K2Li2ZrSe4 (C222)

K2Li2ZrSe4 was built from Cs2Li2ZrSe4 (C222; itself a constructed crystal) by replacing Cs by K.

Structure relaxed by r2SCAN in our DFT code. Also run on that structure: the hybrid HSE06 (our DFT code). Relaxed separately: PBEsol (our DFT code) and the machine-learned potential PET-OMAD-S.

Computing times, on virtual CPUs of a shared AMD EPYC server
Method | k-points | One run
r2SCAN (our DFT code) | 4×4×4 | 62 s on 1 CPU
PBEsol (our DFT code) | 4×4×4 | 27 s on 1 CPU
r2SCAN+D3(BJ)-ATM (our DFT code) | 4×4×4 | 98 s on 1 CPU
CAM-B3LYP (VASP) | 3×3×2 | not given
HSE06 (our DFT code) | 3×3×2 | 76 s on 1 CPU
PET-OMAD-S | n/a | under 1 s on 1 CPU
One run is the wall time to compute the 9-atom cell from scratch, at fixed geometry with those k-points, plus any analysis of its bands, orbitals and charges, which differs between methods.

Property | Method and value
Band gap (eV) | r2SCAN gives 2.64, HSE06 gives 3.12, PBEsol gives 2.15
Formation energy (eV/atom) | r2SCAN gives −1.491, PBEsol gives −1.263, PET-OMAD-S gives −1.263
Volume per atom (Å³) | r2SCAN gives 28.78, PBEsol gives 27.71, PET-OMAD-S gives 27.77
Mean static permittivity | r2SCAN gives 11.3, PBEsol gives 11.6
Bulk modulus (GPa) | PBEsol gives 17
Harmonic-mean electron mass (m_e) | r2SCAN gives 1.171, PBEsol gives 1.065
Harmonic-mean hole mass (m_e) | r2SCAN gives 0.93, PBEsol gives 0.85

In r2SCAN the gap is direct; the valence edge is mainly Se p; the conduction edge is mainly Zr d. CAM-B3LYP typically makes a semiconductor's gap 2.5 eV too wide. The hybrid CAM-B3LYP in the program VASP disagrees on the band gap, giving 6.00 eV.

At 0 K, r2SCAN finds no imaginary vibration at the zone centre, though PET-OMAD-S finds it unstable against strain.

The crystal is orthorhombic (C222). Its primitive cell in extended XYZ format, in Å:
9
Lattice="3.0955 -6.7822 0 3.0955 6.7822 0 0 0 6.1682" pbc="T T T"
Li 0 0 0
Li 3.096 0 3.084
Se 4.561 -1.428 4.704
Se 1.63 1.428 4.704
Se 4.561 1.428 1.464
Se 1.63 -1.428 1.464
Zr 3.096 0 0
K 1.548 3.391 1.59
K 1.548 -3.391 4.578